Relaxed structures from a DFT study of W at the coincidence interface of Ru(0001) with N-terminated TiN(111)

They can include metastable forms and reference structures, such as a clean host or a free molecule. Learned potentials proposed many of the starting structures, and made any amorphous part.

A periodic cell (N52Ru95Ti39W), relaxed in r2SCAN with the first 42 atoms held:
187
Lattice="10.8172 0 0 -5.4086 9.368 0 0 0 21.232" pbc="T T T"
Ti 9.142 0.447 17.533
Ti 2.053 4.12 17.533
Ti -0.006 6.266 17.526
Ti 2.904 6.96 17.526
Ti -2.039 8.423 17.533
Ti 0.849 9.133 17.526
Ti 4.146 1.973 17.613
Ti 7.047 2.635 17.568
Ti -0.863 3.334 17.613
Ti 4.995 4.84 17.568
Ti -2.886 5.515 17.568
Ti 5.872 7.684 17.613
Ti 1.249 1.207 17.658
N 6.658 4.33 18.434
N 5.812 1.442 18.498
N 8.687 2.13 18.496
N 3.737 3.673 18.496
N -1.236 5.042 18.498
N 4.58 6.506 18.498
N -3.269 7.188 18.496
N 1.652 5.78 18.646
N -0.401 7.94 18.646
N 2.496 8.638 18.646
N 2.963 0.699 18.653
N 0.832 2.946 18.653
N 5.36 9.345 18.653
Ru 1.287 4.35 20.306
Ru -1.457 8.971 20.306
Ru 3.917 9.037 20.306
Ru 2.669 1.918 20.371
Ru 5.381 1.933 20.412
Ru 8.085 2.048 20.424
Ru -0.076 2.082 20.371
Ru 3.967 4.235 20.424
Ru 6.658 4.33 20.426
Ru -1.445 4.423 20.412
Ru 2.571 6.641 20.393
Ru 5.22 6.634 20.412
Ru -2.897 6.708 20.424
Ru -0.116 6.714 20.393
Ru -4.254 8.991 20.371
Ru 1.291 9.004 20.393
Ru 2.598 0.431 1.209
Ru 5.299 0.427 1.223
Ru 8.017 0.442 1.218
Ru -0.103 0.45 1.21
Ru -1.435 2.788 1.24
Ru 1.262 2.779 1.21
Ru 3.955 2.763 1.241
Ru -2.81 5.124 1.248
Ru -0.083 5.119 1.223
Ru 2.605 5.118 1.213
Ru -4.171 7.475 1.239
Ru -1.457 7.467 1.211
Ru 1.252 7.463 1.21
Ru 3.951 7.48 1.222
Ru 6.665 2.786 1.25
Ru 5.31 5.117 1.25
Ru 1.263 4.356 3.346
Ru -0.097 6.697 3.34
Ru 2.61 6.696 3.346
Ru -1.451 9.031 3.341
Ru 1.261 9.04 3.344
Ru 3.958 9.043 3.347
Ru -0.092 2.016 3.362
Ru 2.611 2.006 3.359
Ru 5.322 2.006 3.364
Ru 8.022 2.015 3.356
Ru -1.445 4.367 3.356
Ru 3.964 4.351 3.355
Ru 6.666 4.357 3.361
Ru -2.804 6.695 3.354
Ru 5.304 6.691 3.358
Ru -4.157 9.039 3.355
Ru -0.088 0.466 5.497
Ru 2.617 0.472 5.496
Ru 5.316 0.472 5.509
Ru 8.021 0.466 5.532
Ru -1.438 2.81 5.493
Ru 1.256 2.809 5.501
Ru 3.96 2.815 5.499
Ru 6.66 2.819 5.494
Ru -2.792 5.149 5.504
Ru -0.086 5.152 5.521
Ru 2.613 5.158 5.516
Ru 5.327 5.159 5.51
Ru -4.141 7.496 5.5
Ru -1.436 7.494 5.511
Ru 1.268 7.492 5.509
Ru 3.964 7.491 5.516
Ru -0.092 2.032 7.608
Ru 2.615 2.041 7.608
Ru 5.324 2.053 7.632
Ru 8.005 2.057 7.623
Ru 1.273 4.379 7.625
Ru 3.992 4.398 7.632
Ru -2.783 6.698 7.638
Ru -4.133 9.068 7.604
Ru -1.443 9.063 7.607
Ru 3.959 9.078 7.648
Ru -1.439 4.394 7.653
Ru 6.68 4.389 7.672
Ru -0.065 6.727 7.653
Ru 2.615 6.744 7.658
Ru 5.331 6.722 7.651
Ru 1.272 9.076 7.662
Ru -0.048 0.428 9.671
Ru 2.658 0.524 9.663
Ru 5.313 0.56 9.679
Ru -1.453 2.758 9.678
Ru 1.212 2.806 9.659
Ru 3.913 2.911 9.681
Ru -0.078 5.146 9.724
Ru 2.581 5.2 9.685
Ru -4.032 7.522 9.684
Ru -1.367 7.544 9.689
Ru 4.008 7.484 9.705
Ru 6.589 2.822 9.751
Ru -2.7 5.139 9.808
Ru 5.323 5.253 9.785
Ru 1.295 7.54 9.759
W 8.063 0.509 9.866
N 6.649 4.313 11.307
N 5.868 1.38 11.505
N 8.696 2.001 11.481
N -1.246 5.045 11.467
N 1.642 5.758 11.475
N 4.537 6.462 11.485
N -0.397 7.897 11.501
N 2.456 8.602 11.451
N 2.907 0.675 11.639
N 0.852 2.887 11.628
N 3.73 3.556 11.59
N -3.367 7.223 11.578
N 5.37 9.357 11.635
Ti 4.586 0.193 12.529
Ti -0.409 1.687 12.5
Ti 2.503 2.361 12.513
Ti 5.421 3.045 12.474
Ti 8.334 3.815 12.474
Ti 0.417 4.575 12.549
Ti 3.3 5.241 12.536
Ti 6.208 5.978 12.491
Ti -1.69 6.727 12.512
Ti -3.783 8.877 12.521
Ti 1.238 7.418 12.597
Ti 4.152 8.125 12.574
Ti 7.495 0.923 12.668
N 4.163 1.914 13.849
N 7.062 2.634 13.811
N -0.861 3.337 13.819
N 4.995 4.791 13.811
N -2.922 5.492 13.791
N -0.018 6.223 13.828
N 2.908 6.945 13.833
N 5.817 7.661 13.847
N 0.818 9.109 13.848
N 9.156 0.451 13.87
N 1.239 1.188 13.891
N 2.065 4.073 13.856
N -2.08 8.394 13.857
Ti 5.81 1.413 15.048
Ti 8.732 2.144 15.046
Ti 3.739 3.605 15.041
Ti 6.653 4.297 14.991
Ti -1.243 5.03 15.024
Ti 1.666 5.774 15.047
Ti 4.558 6.489 15.043
Ti -3.332 7.183 15.034
Ti -0.404 7.9 15.036
Ti 2.909 0.713 15.074
Ti 0.815 2.874 15.068
Ti 2.471 8.618 15.063
Ti 5.389 9.357 15.072
N 7.49 0.951 16.245
N 5.399 3.115 16.214
N 8.322 3.836 16.21
N 3.32 5.275 16.241
N 6.24 6 16.209
N -1.669 6.723 16.235
N 4.57 0.234 16.257
N -0.404 1.678 16.289
N 2.485 2.388 16.282
N 0.41 4.561 16.253
N 1.242 7.439 16.269
N 4.159 8.158 16.263
N -3.749 8.89 16.28

A periodic cell (N52Ru95Ti39W), relaxed in r2SCAN with the first 42 atoms held:
187
Lattice="10.8172 0 0 -5.4086 9.368 0 0 0 21.232" pbc="T T T"
Ti 9.142 0.447 17.533
Ti 2.053 4.12 17.533
Ti -0.006 6.266 17.526
Ti 2.904 6.96 17.526
Ti -2.039 8.423 17.533
Ti 0.849 9.133 17.526
Ti 4.146 1.973 17.613
Ti 7.047 2.635 17.568
Ti -0.863 3.334 17.613
Ti 4.995 4.84 17.568
Ti -2.886 5.515 17.568
Ti 5.872 7.684 17.613
Ti 1.249 1.207 17.658
N 6.658 4.33 18.434
N 5.812 1.442 18.498
N 8.687 2.13 18.496
N 3.737 3.673 18.496
N -1.236 5.042 18.498
N 4.58 6.506 18.498
N -3.269 7.188 18.496
N 1.652 5.78 18.646
N -0.401 7.94 18.646
N 2.496 8.638 18.646
N 2.963 0.699 18.653
N 0.832 2.946 18.653
N 5.36 9.345 18.653
Ru 1.287 4.35 20.306
Ru -1.457 8.971 20.306
Ru 3.917 9.037 20.306
Ru 2.669 1.918 20.371
Ru 5.381 1.933 20.412
Ru 8.085 2.048 20.424
Ru -0.076 2.082 20.371
Ru 3.967 4.235 20.424
Ru 6.658 4.33 20.426
Ru -1.445 4.423 20.412
Ru 2.571 6.641 20.393
Ru 5.22 6.634 20.412
Ru -2.897 6.708 20.424
Ru -0.116 6.714 20.393
Ru -4.254 8.991 20.371
Ru 1.291 9.004 20.393
Ru -0.108 0.433 1.209
Ru 2.591 0.416 1.208
Ru 5.293 0.411 1.223
Ru 8.013 0.428 1.211
Ru 3.949 2.748 1.24
Ru -1.441 2.771 1.239
Ru 1.259 2.761 1.208
Ru -0.089 5.105 1.225
Ru 2.599 5.102 1.213
Ru 5.306 5.101 1.25
Ru -1.46 7.45 1.215
Ru 1.245 7.449 1.212
Ru -4.176 7.461 1.239
Ru 3.948 7.465 1.221
Ru 6.661 2.771 1.25
Ru -2.815 5.108 1.251
Ru 1.258 4.322 3.335
Ru -2.817 6.659 3.349
Ru 2.601 6.656 3.334
Ru -1.457 9.002 3.336
Ru 1.247 9.01 3.336
Ru 3.946 9.011 3.341
Ru -0.102 1.982 3.357
Ru 2.601 1.973 3.358
Ru 5.313 1.974 3.358
Ru 8.008 1.982 3.356
Ru -1.462 4.332 3.353
Ru 3.955 4.317 3.355
Ru 6.655 4.321 3.364
Ru -0.108 6.663 3.358
Ru 5.294 6.658 3.358
Ru -4.169 9.005 3.356
Ru -0.106 0.408 5.498
Ru 2.598 0.416 5.496
Ru 5.298 0.413 5.519
Ru 8.001 0.41 5.515
Ru -1.462 2.748 5.499
Ru 1.238 2.755 5.497
Ru 3.944 2.757 5.498
Ru 6.646 2.759 5.51
Ru -2.811 5.09 5.509
Ru -0.108 5.082 5.517
Ru 2.594 5.103 5.508
Ru 5.307 5.102 5.508
Ru -4.161 7.44 5.499
Ru -1.467 7.443 5.512
Ru 1.25 7.446 5.51
Ru 3.951 7.442 5.518
Ru -0.111 1.964 7.608
Ru 2.59 1.97 7.61
Ru 7.979 1.976 7.644
Ru 1.269 4.299 7.616
Ru 3.968 4.327 7.636
Ru -2.828 6.619 7.641
Ru 2.607 6.653 7.65
Ru -4.158 8.995 7.608
Ru -1.466 9.009 7.624
Ru 3.944 9.003 7.622
Ru 5.303 1.975 7.659
Ru -1.487 4.294 7.658
Ru 6.653 4.312 7.682
W -0.108 6.643 7.671
Ru 5.305 6.65 7.655
Ru 1.23 9.003 7.657
Ru 7.994 0.339 9.702
Ru -0.078 0.36 9.661
Ru 5.283 0.428 9.727
Ru 2.616 0.463 9.664
Ru -1.5 2.64 9.694
Ru 1.186 2.744 9.66
Ru 3.88 2.835 9.688
Ru -0.129 5.036 9.717
Ru 2.563 5.127 9.694
Ru 1.24 7.413 9.743
Ru 3.984 7.43 9.707
Ru -4.061 7.452 9.697
Ru -1.432 7.459 9.706
Ru 6.581 2.698 9.804
Ru -2.736 5.045 9.803
Ru 5.3 5.179 9.793
N 6.662 4.331 11.301
N 5.851 1.434 11.481
N -1.245 5.109 11.493
N 1.641 5.805 11.461
N 4.543 6.488 11.486
N -0.375 7.952 11.454
N 2.506 8.662 11.506
N 10.789 0.032 11.638
N 2.921 0.696 11.633
N 8.778 2.189 11.594
N 0.86 2.926 11.632
N 3.726 3.587 11.574
N -3.345 7.248 11.586
Ti 7.532 0.974 12.535
Ti -0.389 1.727 12.515
Ti 2.51 2.384 12.506
Ti 5.419 3.104 12.495
Ti 8.356 3.896 12.495
Ti 3.299 5.274 12.532
Ti 6.205 6.032 12.489
Ti -1.664 6.784 12.546
Ti -3.774 8.904 12.515
Ti 4.604 0.24 12.557
Ti 0.423 4.612 12.565
Ti 1.25 7.466 12.586
Ti 4.133 8.178 12.551
N 4.17 1.943 13.844
N 7.069 2.667 13.813
N -0.839 3.383 13.849
N 5.002 4.817 13.806
N -2.915 5.532 13.811
N -0.003 6.264 13.831
N 2.917 6.975 13.83
N 5.829 7.688 13.85
N 0.838 9.149 13.833
N 9.158 0.487 13.864
N 1.25 1.216 13.9
N 2.073 4.102 13.855
N -2.071 8.429 13.859
Ti 5.823 1.436 15.041
Ti 8.731 2.174 15.042
Ti 3.744 3.625 15.037
Ti 6.657 4.337 15.004
Ti -1.23 5.067 15.041
Ti 1.67 5.805 15.044
Ti 4.564 6.508 15.037
Ti -3.319 7.215 15.043
Ti -0.396 7.922 15.046
Ti 2.475 8.654 15.046
Ti 0.002 0.005 15.077
Ti 2.923 0.736 15.074
Ti 0.829 2.902 15.075
N 7.496 0.969 16.241
N 5.407 3.133 16.211
N 8.325 3.853 16.213
N 3.324 5.293 16.239
N 6.242 6.02 16.212
N -1.661 6.744 16.243
N 4.581 0.253 16.257
N -0.403 1.691 16.285
N 2.49 2.403 16.286
N 0.417 4.577 16.257
N 1.25 7.457 16.268
N 4.161 8.175 16.256
N -3.748 8.91 16.287

A periodic cell (N52Ru95Ti39W), relaxed in r2SCAN with the first 42 atoms held:
187
Lattice="10.8172 0 0 -5.4086 9.368 0 0 0 21.232" pbc="T T T"
Ti 9.142 0.447 17.533
Ti 2.053 4.12 17.533
Ti -0.006 6.266 17.526
Ti 2.904 6.96 17.526
Ti -2.039 8.423 17.533
Ti 0.849 9.133 17.526
Ti 4.146 1.973 17.613
Ti 7.047 2.635 17.568
Ti -0.863 3.334 17.613
Ti 4.995 4.84 17.568
Ti -2.886 5.515 17.568
Ti 5.872 7.684 17.613
Ti 1.249 1.207 17.658
N 6.658 4.33 18.434
N 5.812 1.442 18.498
N 8.687 2.13 18.496
N 3.737 3.673 18.496
N -1.236 5.042 18.498
N 4.58 6.506 18.498
N -3.269 7.188 18.496
N 1.652 5.78 18.646
N -0.401 7.94 18.646
N 2.496 8.638 18.646
N 2.963 0.699 18.653
N 0.832 2.946 18.653
N 5.36 9.345 18.653
Ru 1.287 4.35 20.306
Ru -1.457 8.971 20.306
Ru 3.917 9.037 20.306
Ru 2.669 1.918 20.371
Ru 5.381 1.933 20.412
Ru 8.085 2.048 20.424
Ru -0.076 2.082 20.371
Ru 3.967 4.235 20.424
Ru 6.658 4.33 20.426
Ru -1.445 4.423 20.412
Ru 2.571 6.641 20.393
Ru 5.22 6.634 20.412
Ru -2.897 6.708 20.424
Ru -0.116 6.714 20.393
Ru -4.254 8.991 20.371
Ru 1.291 9.004 20.393
Ru -0.108 0.438 1.209
Ru 2.593 0.419 1.209
Ru 5.293 0.414 1.221
Ru 8.012 0.43 1.211
Ru -1.441 2.777 1.239
Ru 1.258 2.768 1.209
Ru 3.95 2.752 1.239
Ru -0.087 5.109 1.22
Ru 2.6 5.107 1.211
Ru -4.175 7.463 1.239
Ru -1.461 7.456 1.211
Ru 1.247 7.453 1.208
Ru 3.946 7.47 1.22
Ru 6.66 2.777 1.251
Ru -2.816 5.112 1.25
Ru 5.308 5.105 1.25
Ru 5.306 1.982 3.348
Ru 8.014 1.994 3.348
Ru -1.454 4.336 3.349
Ru 1.253 4.332 3.341
Ru 3.953 4.321 3.349
Ru -2.818 6.675 3.349
Ru -0.107 6.674 3.34
Ru 2.599 6.67 3.339
Ru 5.296 6.673 3.348
Ru -1.459 9.008 3.341
Ru 1.249 9.015 3.339
Ru 3.947 9.019 3.34
Ru -0.101 1.992 3.358
Ru 2.6 1.982 3.358
Ru 6.656 4.331 3.376
Ru -4.168 9.016 3.357
Ru -0.106 0.424 5.498
Ru 2.599 0.433 5.499
Ru 5.299 0.43 5.517
Ru 8.002 0.424 5.51
Ru -1.462 2.767 5.496
Ru 1.239 2.771 5.499
Ru 3.946 2.773 5.496
Ru 6.647 2.762 5.505
Ru -2.801 5.113 5.506
Ru -0.109 5.111 5.517
Ru 2.593 5.118 5.509
Ru 5.295 5.123 5.504
Ru -4.161 7.455 5.496
Ru -1.454 7.454 5.51
Ru 1.244 7.455 5.513
Ru 3.95 7.456 5.517
Ru -0.113 1.984 7.609
Ru 2.594 1.996 7.61
Ru 8.002 1.987 7.634
Ru -1.45 4.318 7.649
Ru 1.248 4.331 7.621
Ru 3.947 4.335 7.633
Ru -2.81 6.673 7.632
Ru -4.159 9.013 7.609
Ru -1.463 9.011 7.622
Ru 3.945 9.019 7.623
Ru 5.285 1.986 7.652
W 6.651 4.331 7.673
Ru -0.1 6.669 7.656
Ru 2.595 6.684 7.656
Ru 5.303 6.689 7.651
Ru 1.234 9.009 7.657
Ru -0.078 0.378 9.661
Ru 7.995 0.372 9.698
Ru 2.624 0.479 9.66
Ru 5.293 0.464 9.723
Ru -1.505 2.668 9.695
Ru 1.186 2.771 9.661
Ru 3.881 2.86 9.694
Ru -0.144 5.087 9.719
Ru 2.547 5.149 9.697
Ru 3.981 7.443 9.723
Ru -4.056 7.467 9.695
Ru -1.412 7.475 9.698
Ru 1.239 7.454 9.742
Ru 6.599 2.745 9.763
Ru -2.772 5.075 9.755
Ru 5.3 5.173 9.76
N 6.66 4.328 11.326
N 5.84 1.407 11.501
N -1.211 5.085 11.506
N 1.657 5.795 11.482
N 4.539 6.503 11.501
N -0.385 7.936 11.474
N 2.488 8.631 11.477
N 10.786 0.025 11.634
N 2.918 0.689 11.634
N 8.769 2.169 11.585
N 0.867 2.91 11.636
N 3.735 3.583 11.586
N -3.336 7.238 11.582
Ti 7.521 0.957 12.544
Ti -0.394 1.72 12.512
Ti 2.518 2.376 12.511
Ti 5.431 3.085 12.479
Ti 8.357 3.89 12.475
Ti 3.31 5.272 12.542
Ti 6.2 6.02 12.475
Ti -1.663 6.764 12.545
Ti -3.778 8.896 12.511
Ti 4.596 0.221 12.561
Ti 0.438 4.599 12.558
Ti 1.252 7.454 12.585
Ti 4.132 8.174 12.56
N 7.069 2.656 13.81
N 5.006 4.814 13.81
N -2.912 5.522 13.809
N 0.001 6.252 13.838
N 2.917 6.971 13.838
N 0.836 9.137 13.838
N 9.156 0.482 13.862
N 1.251 1.208 13.899
N 4.17 1.934 13.852
N -0.837 3.372 13.852
N 2.079 4.093 13.863
N 5.83 7.684 13.851
N -2.072 8.417 13.862
Ti 5.82 1.428 15.044
Ti 8.731 2.165 15.041
Ti 3.748 3.619 15.041
Ti 6.66 4.33 14.997
Ti -1.226 5.055 15.043
Ti 1.673 5.798 15.047
Ti 4.567 6.508 15.043
Ti -3.319 7.208 15.041
Ti -0.394 7.915 15.049
Ti 2.474 8.647 15.049
Ti -0.001 0.002 15.077
Ti 2.92 0.726 15.077
Ti 0.832 2.894 15.077
N 7.496 0.966 16.242
N 5.409 3.127 16.212
N 8.326 3.849 16.212
N 3.327 5.288 16.241
N 6.243 6.015 16.212
N -1.663 6.737 16.241
N 4.58 0.247 16.259
N -0.403 1.688 16.287
N 2.492 2.398 16.286
N 0.418 4.572 16.258
N 1.25 7.453 16.27
N 4.162 8.172 16.258
N -3.749 8.905 16.287

A slab (N52Ru96Ti39W), relaxed in r2SCAN with the first 42 atoms held:
188
Lattice="10.8172 0 0 -5.4086 9.368 0 0 0 32.32" pbc="T T F"
Ti 9.144 0.447 12.426
Ti 2.055 4.119 12.426
Ti -0.004 6.265 12.419
Ti 2.906 6.959 12.419
Ti -2.037 8.423 12.426
Ti 0.85 9.132 12.419
Ti 4.148 1.972 12.506
Ti 7.049 2.635 12.461
Ti -0.861 3.333 12.506
Ti 4.997 4.84 12.461
Ti -2.885 5.514 12.461
Ti 5.874 7.683 12.506
Ti 1.251 1.207 12.551
N 6.66 4.33 13.327
N 5.814 1.442 13.391
N 8.689 2.129 13.389
N 3.739 3.672 13.389
N -1.234 5.041 13.391
N 4.582 6.506 13.391
N -3.267 7.187 13.389
N 2.965 0.698 13.546
N 0.834 2.946 13.546
N 1.654 5.78 13.539
N -0.399 7.939 13.539
N 2.498 8.637 13.539
N 5.362 9.345 13.546
Ru 1.289 4.349 15.199
Ru -1.455 8.971 15.199
Ru 3.919 9.037 15.199
Ru 2.671 1.917 15.264
Ru 5.382 1.933 15.306
Ru 8.087 2.047 15.318
Ru -0.074 2.081 15.264
Ru 3.969 4.234 15.318
Ru 6.66 4.33 15.319
Ru -1.444 4.422 15.306
Ru 2.573 6.64 15.287
Ru 5.222 6.634 15.306
Ru -2.895 6.707 15.318
Ru -0.114 6.713 15.287
Ru -4.252 8.99 15.264
Ru 1.293 9.004 15.287
W 0.002 6.251 5.513
N -1.194 5.097 6.307
N 1.601 5.789 6.303
N -0.395 7.871 6.299
N 0.008 0.011 6.488
N 2.934 0.714 6.496
N 5.818 1.435 6.484
N 8.747 2.194 6.489
N 0.834 2.91 6.548
N 3.736 3.625 6.487
N 6.68 4.332 6.481
N 4.56 6.484 6.486
N -3.3 7.208 6.541
N 2.486 8.645 6.532
Ti 5.412 3.131 7.249
Ti 4.581 0.255 7.3
Ti 7.488 1.002 7.261
Ti -0.428 1.672 7.281
Ti 2.533 2.394 7.276
Ti 8.315 3.85 7.294
Ti 3.343 5.287 7.296
Ti 6.219 5.996 7.262
Ti 4.187 8.177 7.271
Ti -3.751 8.916 7.282
Ti 0.46 4.423 7.543
Ti -1.799 6.775 7.537
Ti 1.359 7.557 7.529
N 4.154 1.93 8.748
N 7.083 2.649 8.741
N 5 4.813 8.738
N -2.908 5.526 8.749
N 2.914 6.965 8.739
N 0.829 9.139 8.738
N 9.174 0.501 8.778
N 1.259 1.192 8.799
N -0.83 3.374 8.756
N 2.086 4.091 8.758
N 0.002 6.251 8.792
N 5.817 7.702 8.778
N -2.068 8.418 8.758
Ti 2.92 0.691 9.934
Ti 5.841 1.421 9.904
Ti 8.77 2.181 9.914
Ti 3.716 3.595 9.909
Ti 6.652 4.361 9.883
Ti 4.533 6.529 9.911
Ti -3.334 7.218 9.944
Ti 2.491 8.662 9.933
Ti 0.007 0.005 9.952
Ti 0.841 2.872 9.969
Ti -1.209 5.067 9.976
Ti 1.647 5.79 9.968
Ti -0.392 7.904 9.967
N 4.583 0.249 11.138
N 7.497 0.978 11.128
N 5.406 3.126 11.088
N 8.321 3.847 11.102
N 3.332 5.286 11.122
N 6.232 6.014 11.109
N -1.67 6.737 11.144
N -0.403 1.681 11.183
N 2.506 2.389 11.178
N 0.424 4.56 11.162
N 1.26 7.46 11.162
N 4.17 8.179 11.15
N -3.752 8.908 11.183
Ru -0.104 0.438 17.336
Ru 2.595 0.418 17.336
Ru 5.295 0.414 17.346
Ru 8.017 0.43 17.337
Ru 1.262 2.765 17.337
Ru -0.084 5.106 17.347
Ru 2.603 5.104 17.335
Ru -1.459 7.456 17.336
Ru 1.251 7.453 17.333
Ru 3.95 7.469 17.346
Ru 3.952 2.75 17.363
Ru -1.436 2.776 17.365
Ru 6.665 2.775 17.373
Ru -2.813 5.112 17.373
Ru 5.31 5.103 17.373
Ru -4.173 7.464 17.363
Ru -0.095 1.991 19.492
Ru 2.606 1.98 19.491
Ru 5.315 1.983 19.485
Ru 8.017 1.993 19.485
Ru -1.452 4.337 19.485
Ru 1.258 4.326 19.472
Ru 3.96 4.322 19.485
Ru 6.661 4.329 19.495
Ru -2.812 6.672 19.484
Ru -0.103 6.671 19.466
Ru 2.606 6.668 19.466
Ru 5.302 6.667 19.485
Ru -4.163 9.014 19.49
Ru -1.458 9.009 19.472
Ru 1.254 9.016 19.466
Ru 3.955 9.02 19.471
Ru -0.101 0.426 21.641
Ru 2.606 0.426 21.64
Ru 5.309 0.423 21.637
Ru 8.013 0.423 21.633
Ru -1.45 2.768 21.634
Ru 1.252 2.77 21.641
Ru 3.955 2.767 21.634
Ru 6.661 2.767 21.639
Ru -2.803 5.112 21.639
Ru -0.098 5.113 21.637
Ru 2.601 5.112 21.632
Ru 5.306 5.111 21.639
Ru -4.157 7.454 21.635
Ru -1.449 7.455 21.632
Ru 1.252 7.453 21.626
Ru 3.953 7.454 21.636
Ru -0.1 1.987 23.771
Ru 2.603 1.987 23.771
Ru 5.307 1.987 23.769
Ru 8.013 1.987 23.768
Ru -1.452 4.329 23.769
Ru 1.251 4.329 23.766
Ru 3.954 4.329 23.768
Ru 6.66 4.33 23.77
Ru -2.805 6.673 23.768
Ru -0.1 6.672 23.767
Ru 2.603 6.671 23.767
Ru 5.307 6.672 23.769
Ru -4.157 9.014 23.771
Ru -1.453 9.013 23.767
Ru 1.252 9.013 23.767
Ru 3.955 9.013 23.767
Ru -0.099 0.426 25.817
Ru 2.604 0.427 25.817
Ru 5.311 0.424 25.814
Ru 8.013 0.425 25.814
Ru -1.451 2.769 25.813
Ru 1.252 2.768 25.817
Ru 3.957 2.767 25.813
Ru 6.662 2.767 25.812
Ru -2.803 5.112 25.812
Ru -0.099 5.114 25.814
Ru 2.604 5.111 25.814
Ru 5.308 5.111 25.812
Ru -4.157 7.452 25.813
Ru -1.451 7.453 25.814
Ru 1.253 7.452 25.812
Ru 3.954 7.451 25.814
